Relaxed structures from a DFT study of the etch step (*O)3Si(CH3) + H2O(g) → (*O)2Si(CH3)(OH) + *OH (H2O breaking the Si-O back bond) on α-cristobalite SiO2(101) with 4.9 Si-CH3 per nm²

They can include metastable forms, forms that only their symmetry keeps from distorting, and reference structures, such as a clean host or a free molecule. Many lattices were held, and may come from another functional. Learned potentials proposed many of the starting structures, and made any amorphous part.

A slab (8 C, 34 H, 57 O and 32 Si atoms), relaxed in r2SCAN+rVV10 with the first 40 atoms held:
131
Lattice="12.8567 0 0 -2.0524 12.6918 0 0 0 25" pbc="T T F"
H 7.08 2.814 6
H 3.353 5.987 6
H -0.375 9.16 6
H 8.755 12.333 6
H 1.73 0.184 6.474
H 10.859 3.357 6.474
H 7.132 6.53 6.474
H 3.405 9.703 6.474
O 5.86 1.102 7.332
O 2.133 4.275 7.332
O 11.262 7.448 7.332
O 7.535 10.621 7.332
Si 6.589 2.542 7.355
Si 2.862 5.715 7.355
Si -0.866 8.888 7.355
Si 8.264 12.061 7.355
Si 2.254 0.295 7.843
O 9.267 0.518 7.774
Si 11.383 3.467 7.843
O 5.539 3.691 7.774
Si 7.656 6.64 7.843
O 1.812 6.864 7.774
Si 3.929 9.813 7.843
O 10.941 10.037 7.774
O 0 2.816 7.898
O 9.129 5.989 7.898
O 5.402 9.162 7.898
O 1.675 12.335 7.898
Si 5.232 0.017 8.345
O 2.383 1.84 8.29
Si 1.505 3.19 8.345
O 11.512 5.013 8.29
Si 10.634 6.363 8.345
O 7.785 8.186 8.29
Si 6.907 9.536 8.345
O 4.058 11.358 8.29
O 7.806 2.577 8.414
O 4.078 5.75 8.414
O 0.351 8.923 8.414
O 9.481 12.096 8.414
Si 9.1 1.717 8.847
Si 5.377 4.895 8.846
Si 1.649 8.067 8.84
Si 10.781 11.24 8.844
O 10.407 2.667 8.869
O 6.682 5.847 8.866
O 2.955 9.02 8.865
O -0.771 12.194 8.864
O 1.525 3.818 9.835
O 10.668 6.995 9.835
O 7 10.151 9.831
O 5.285 0.606 9.854
O 8.849 1.113 10.329
O 5.172 4.318 10.338
O 1.432 7.466 10.317
O 10.589 10.66 10.333
H 5.368 11.847 11.116
Si 0.929 3.614 11.32
Si 10.077 6.795 11.322
Si 6.38 9.88 11.293
Si 4.708 0.497 11.361
O 0.129 2.214 11.375
O 9.254 5.403 11.354
O 5.648 8.447 11.355
O 3.608 1.662 11.607
O 5.227 10.999 11.557
O 1.955 11.755 11.555
O -0.072 4.826 11.685
O 9.086 8.013 11.696
Si 9.474 1.352 11.809
Si 5.755 4.481 11.835
Si 2.048 7.672 11.795
Si -1.662 10.883 11.817
O 10.919 0.638 11.874
O 7.219 3.801 11.938
O 3.502 6.972 11.877
O -0.189 10.234 11.917
O 9.67 2.929 12.129
O 2.222 9.232 12.166
O -1.539 12.451 12.201
O 5.907 6.026 12.291
O 5.91 0.755 12.404
Si 12.412 1.062 12.365
O 2.122 3.651 12.417
Si 8.732 4.24 12.355
O 11.266 6.801 12.424
Si 4.996 7.371 12.383
O 7.54 9.985 12.415
Si 1.319 10.558 12.445
Si 3.436 2.769 12.79
O 4.738 3.74 12.848
Si -0.247 5.974 12.826
O 1.033 6.974 12.839
Si 8.892 9.168 12.83
O 10.176 10.164 12.846
O 8.486 0.684 12.886
Si 7.017 0.545 13.584
H 4.9 11.072 13.586
C 12.349 1.617 14.124
C 8.784 4.795 14.115
C 4.936 8.034 14.103
H 4.132 8.772 14.192
C 1.314 10.938 14.245
H 11.435 2.194 14.295
H 9.61 5.485 14.301
O 4.802 11.761 14.258
C 3.218 1.992 14.443
H 0.337 2.25 14.403
H 7.856 5.314 14.371
H 5.866 8.523 14.402
H 2.324 1.365 14.463
C -0.398 5.278 14.522
C 8.724 8.474 14.524
H 0.632 11.761 14.473
H 6.588 2.767 14.566
H 11.682 4.515 14.593
H 7.967 7.688 14.572
H 2.313 11.206 14.601
H 4.071 1.358 14.693
H 12.33 0.754 14.797
H 8.888 3.948 14.799
H 0.551 4.822 14.818
H 4.728 7.233 14.819
H 9.677 8.045 14.848
H 0.975 10.06 14.803
C 6.84 1.774 14.943
H 3.121 2.75 15.226
H -0.628 6.067 15.243
H 8.447 9.257 15.236
H 7.777 1.838 15.503
H 6.064 1.471 15.65

A slab (8 C, 34 H, 57 O and 32 Si atoms), relaxed in r2SCAN+rVV10 with the first 40 atoms held:
131
Lattice="12.8567 0 0 -2.0524 12.6918 0 0 0 25" pbc="T T F"
H 7.08 2.814 6
H 3.353 5.987 6
H -0.375 9.16 6
H 8.755 12.333 6
H 1.73 0.184 6.474
H 10.859 3.357 6.474
H 7.132 6.53 6.474
H 3.405 9.703 6.474
O 5.86 1.102 7.332
O 2.133 4.275 7.332
O 11.262 7.448 7.332
O 7.535 10.621 7.332
Si 6.589 2.542 7.355
Si 2.862 5.715 7.355
Si -0.866 8.888 7.355
Si 8.264 12.061 7.355
Si 2.254 0.295 7.843
O 9.267 0.518 7.774
Si 11.383 3.467 7.843
O 5.539 3.691 7.774
Si 7.656 6.64 7.843
O 1.812 6.864 7.774
Si 3.929 9.813 7.843
O 10.941 10.037 7.774
O 0 2.816 7.898
O 9.129 5.989 7.898
O 5.402 9.162 7.898
O 1.675 12.335 7.898
Si 5.232 0.017 8.345
O 2.383 1.84 8.29
Si 1.505 3.19 8.345
O 11.512 5.013 8.29
Si 10.634 6.363 8.345
O 7.785 8.186 8.29
Si 6.907 9.536 8.345
O 4.058 11.358 8.29
O 7.806 2.577 8.414
O 4.078 5.75 8.414
O 0.351 8.923 8.414
O 9.481 12.096 8.414
Si 9.1 1.717 8.85
Si 5.378 4.892 8.846
Si 1.648 8.066 8.84
Si 10.781 11.242 8.842
O 10.407 2.67 8.864
O 6.681 5.847 8.866
O 2.955 9.025 8.876
O -0.77 12.193 8.865
O 5.275 0.626 9.844
O 1.533 3.814 9.837
O 10.672 6.992 9.836
O 6.936 10.138 9.842
O 8.864 1.123 10.328
O 5.177 4.293 10.33
O 1.436 7.459 10.316
O 10.598 10.656 10.331
O 0.153 2.162 11.343
Si 0.947 3.566 11.319
Si 10.103 6.762 11.329
O 5.805 8.266 11.326
Si 6.401 9.771 11.318
H 4.321 10.604 11.35
Si 4.757 0.455 11.363
O 9.296 5.361 11.351
O 2.148 11.635 11.525
O 3.561 1.507 11.662
O -0.058 4.763 11.718
O 9.103 7.964 11.729
Si 9.491 1.313 11.805
Si 5.775 4.378 11.827
O 3.553 6.942 11.815
Si 2.086 7.618 11.784
O -0.128 10.246 11.85
O 5.184 10.775 11.751
Si -1.625 10.863 11.804
O 10.938 0.594 11.856
O 7.257 3.735 11.896
O 9.708 2.889 12.151
O 2.263 9.174 12.189
O -1.518 12.421 12.224
Si 8.758 4.194 12.344
O 5.939 0.768 12.404
Si 12.423 1.031 12.351
O 2.148 3.58 12.408
O 5.901 5.897 12.361
O 11.311 6.776 12.412
Si 5.047 7.275 12.375
O 7.584 9.974 12.396
Si 1.372 10.519 12.423
Si 3.435 2.668 12.803
O 4.772 3.588 12.812
Si -0.217 5.934 12.835
O 1.09 6.903 12.832
Si 8.928 9.148 12.835
O 10.242 10.106 12.835
O 8.525 0.648 12.9
Si 7.049 0.533 13.577
H 4.935 11.078 13.572
C 12.349 1.628 14.097
C 8.774 4.777 14.098
C 4.964 7.944 14.099
H 11.435 2.21 14.245
H 5.129 9.022 14.161
C 1.321 10.943 14.209
H 7.839 5.299 14.328
H 9.594 5.475 14.283
O 4.805 11.755 14.257
H 0.336 2.266 14.367
H 0.657 11.792 14.394
H 2.304 1.358 14.545
C 3.211 1.963 14.487
C -0.38 5.282 14.547
H 3.98 7.742 14.533
C 8.728 8.496 14.542
H 6.63 2.762 14.565
H 11.685 4.536 14.637
H 7.948 7.735 14.59
H 2.317 11.188 14.589
H 5.707 7.463 14.739
H 12.322 0.783 14.792
H 4.054 1.323 14.754
H 8.872 3.945 14.798
H 0.935 10.09 14.775
C 6.87 1.765 14.938
H 0.56 4.816 14.855
H 9.663 8.046 14.888
H 3.14 2.756 15.238
H -0.595 6.094 15.248
H 8.46 9.3 15.233
H 7.802 1.817 15.509
H 6.084 1.464 15.633

A slab (8 C, 34 H, 57 O and 32 Si atoms), relaxed in r2SCAN+rVV10 with the first 40 atoms held:
131
Lattice="12.8567 0 0 -2.0524 12.6918 0 0 0 25" pbc="T T F"
H 7.08 2.814 6
H 3.353 5.987 6
H -0.375 9.16 6
H 8.755 12.333 6
H 1.73 0.184 6.474
H 10.859 3.357 6.474
H 7.132 6.53 6.474
H 3.405 9.703 6.474
O 5.86 1.102 7.332
O 2.133 4.275 7.332
O 11.262 7.448 7.332
O 7.535 10.621 7.332
Si 6.589 2.542 7.355
Si 2.862 5.715 7.355
Si -0.866 8.888 7.355
Si 8.264 12.061 7.355
Si 2.254 0.295 7.843
O 9.267 0.518 7.774
Si 11.383 3.467 7.843
O 5.539 3.691 7.774
Si 7.656 6.64 7.843
O 1.812 6.864 7.774
Si 3.929 9.813 7.843
O 10.941 10.037 7.774
O 0 2.816 7.898
O 9.129 5.989 7.898
O 5.402 9.162 7.898
O 1.675 12.335 7.898
Si 5.232 0.017 8.345
O 2.383 1.84 8.29
Si 1.505 3.19 8.345
O 11.512 5.013 8.29
Si 10.634 6.363 8.345
O 7.785 8.186 8.29
Si 6.907 9.536 8.345
O 4.058 11.358 8.29
O 7.806 2.577 8.414
O 4.078 5.75 8.414
O 0.351 8.923 8.414
O 9.481 12.096 8.414
Si 9.1 1.717 8.846
Si 5.377 4.895 8.846
Si 1.649 8.067 8.84
Si 10.781 11.24 8.844
O 10.408 2.667 8.87
O 6.682 5.846 8.866
O 2.954 9.02 8.865
O -0.771 12.194 8.865
O 1.523 3.816 9.836
O 10.67 6.995 9.835
O 7.001 10.149 9.831
O 5.286 0.611 9.852
O 8.847 1.113 10.328
O 5.173 4.317 10.338
O 1.432 7.466 10.317
O 10.587 10.663 10.334
H 5.367 11.837 11.11
Si 0.932 3.612 11.322
Si 10.082 6.794 11.324
Si 6.384 9.875 11.294
Si 4.709 0.494 11.359
O 0.135 2.21 11.382
O 9.26 5.401 11.354
O 5.656 8.44 11.357
O 1.959 11.749 11.543
O 3.608 1.655 11.612
O 5.231 10.993 11.56
O -0.072 4.821 11.69
O 9.09 8.01 11.7
Si 9.475 1.349 11.807
Si 5.76 4.476 11.835
Si 2.051 7.669 11.794
Si -1.66 10.881 11.816
O 10.921 0.634 11.866
O 7.225 3.797 11.934
O 3.506 6.969 11.875
O -0.187 10.231 11.91
O 9.676 2.926 12.128
O 2.224 9.229 12.168
O -1.537 12.448 12.208
O 5.91 6.019 12.295
O 5.912 0.751 12.402
Si 12.411 1.057 12.366
O 2.129 3.653 12.414
Si 8.737 4.237 12.352
O 11.271 6.8 12.425
Si 5 7.365 12.383
O 7.545 9.981 12.416
Si 1.321 10.556 12.436
Si 3.439 2.767 12.79
O 4.747 3.73 12.849
Si -0.243 5.972 12.827
O 1.039 6.969 12.839
Si 8.897 9.166 12.832
O 10.182 10.16 12.847
O 8.489 0.685 12.888
Si 7.019 0.542 13.582
H 4.902 11.07 13.579
C 12.325 1.608 14.125
C 8.785 4.79 14.114
C 4.937 8.027 14.102
H 4.127 8.758 14.19
C 1.31 10.947 14.232
H 11.429 2.22 14.27
H 9.606 5.485 14.302
O 4.803 11.756 14.253
C 3.209 1.993 14.443
H 0.328 2.205 14.434
H 7.853 5.304 14.368
H 5.864 8.522 14.398
H 2.32 1.359 14.451
C -0.391 5.281 14.525
C 8.73 8.475 14.528
H 0.622 11.766 14.455
H 6.585 2.76 14.576
H 11.677 4.531 14.604
H 7.974 7.688 14.579
H 2.307 11.224 14.587
H 4.063 1.367 14.706
H 12.249 0.743 14.79
H 8.892 3.943 14.796
H 0.554 4.811 14.814
H 4.736 7.225 14.819
H 0.977 10.069 14.795
C 6.839 1.765 14.946
H 9.684 8.048 14.852
H 3.094 2.752 15.223
H -0.602 6.076 15.246
H 8.453 9.261 15.236
H 7.777 1.827 15.505
H 6.064 1.455 15.651

A slab (8 C, 34 H, 57 O and 32 Si atoms), relaxed in r2SCAN+rVV10 with the first 40 atoms held:
131
Lattice="12.8567 0 0 -2.0524 12.6918 0 0 0 25" pbc="T T F"
H 7.08 2.814 6
H 3.353 5.987 6
H -0.375 9.16 6
H 8.755 12.333 6
H 1.73 0.184 6.474
H 10.859 3.357 6.474
H 7.132 6.53 6.474
H 3.405 9.703 6.474
O 5.86 1.102 7.332
O 2.133 4.275 7.332
O 11.262 7.448 7.332
O 7.535 10.621 7.332
Si 6.589 2.542 7.355
Si 2.862 5.715 7.355
Si -0.866 8.888 7.355
Si 8.264 12.061 7.355
Si 2.254 0.294 7.843
O 9.266 0.518 7.774
Si 11.383 3.467 7.843
O 5.539 3.691 7.774
Si 7.656 6.64 7.843
O 1.812 6.864 7.774
Si 3.929 9.813 7.843
O 10.942 10.037 7.774
O 0 2.816 7.898
O 9.129 5.989 7.898
O 5.402 9.162 7.898
O 1.675 12.335 7.898
Si 5.232 0.017 8.345
O 2.383 1.84 8.29
Si 1.505 3.19 8.345
O 11.512 5.013 8.29
Si 10.634 6.363 8.345
O 7.785 8.186 8.29
Si 6.907 9.536 8.345
O 4.058 11.358 8.29
O 7.806 2.577 8.414
O 4.078 5.75 8.414
O 0.351 8.923 8.414
O 9.48 12.096 8.414
Si 9.099 1.717 8.848
Si 5.377 4.895 8.847
Si 1.649 8.067 8.84
Si 10.781 11.24 8.845
O 10.408 2.666 8.87
O 6.682 5.847 8.867
O 2.955 9.02 8.866
O -0.771 12.194 8.865
O 1.524 3.816 9.836
O 10.671 6.996 9.835
O 7.003 10.15 9.832
O 5.287 0.609 9.853
O 8.845 1.114 10.33
O 5.171 4.317 10.338
O 1.429 7.465 10.316
O 10.59 10.661 10.335
H 5.361 11.833 11.109
Si 0.934 3.61 11.322
Si 10.084 6.792 11.324
Si 6.389 9.874 11.296
Si 4.713 0.493 11.361
O 0.138 2.207 11.383
O 9.26 5.4 11.35
O 5.662 8.438 11.357
O 1.965 11.747 11.545
O 3.611 1.652 11.615
O 5.235 10.991 11.565
O -0.071 4.819 11.689
O 9.091 8.008 11.701
Si 9.475 1.351 11.808
Si 5.759 4.475 11.835
Si 2.052 7.668 11.79
Si -1.658 10.881 11.817
O 10.92 0.634 11.863
O 7.224 3.796 11.931
O 3.508 6.969 11.863
O -0.183 10.234 11.913
O 9.676 2.928 12.129
O 2.226 9.227 12.165
O -1.538 12.447 12.209
O 5.909 6.019 12.295
O 5.917 0.748 12.403
Si 12.409 1.056 12.366
O 2.131 3.652 12.413
Si 8.735 4.238 12.351
O 11.272 6.796 12.426
Si 4.999 7.364 12.379
O 7.548 9.98 12.419
Si 1.326 10.555 12.439
Si 3.44 2.766 12.793
O 4.748 3.73 12.85
Si -0.24 5.969 12.827
O 1.042 6.967 12.837
Si 8.9 9.164 12.834
O 10.185 10.157 12.847
O 8.492 0.688 12.892
Si 7.022 0.542 13.585
H 4.928 11.071 13.588
C 12.315 1.604 14.124
C 8.775 4.798 14.109
C 4.921 8.021 14.1
H 4.162 8.808 14.166
C 1.325 10.942 14.236
H 11.442 2.249 14.256
H 7.866 5.363 14.336
H 9.629 5.448 14.314
O 4.814 11.757 14.26
C 3.21 1.999 14.449
H 5.869 8.445 14.438
H 2.33 1.351 14.456
H 0.335 2.163 14.455
C -0.376 5.28 14.527
C 8.738 8.473 14.531
H 0.656 11.777 14.461
H 6.552 2.754 14.578
H 11.692 4.531 14.617
H 7.972 7.698 14.59
H 2.329 11.197 14.589
H 4.072 1.388 14.723
H 12.191 0.738 14.782
H 8.819 3.95 14.796
H 0.571 4.81 14.807
H 4.634 7.229 14.798
H 9.689 8.032 14.844
H 0.974 10.072 14.8
C 6.832 1.766 14.949
H 3.078 2.762 15.221
H -0.579 6.077 15.249
H 8.482 9.263 15.243
H 7.773 1.85 15.499
H 6.07 1.439 15.661
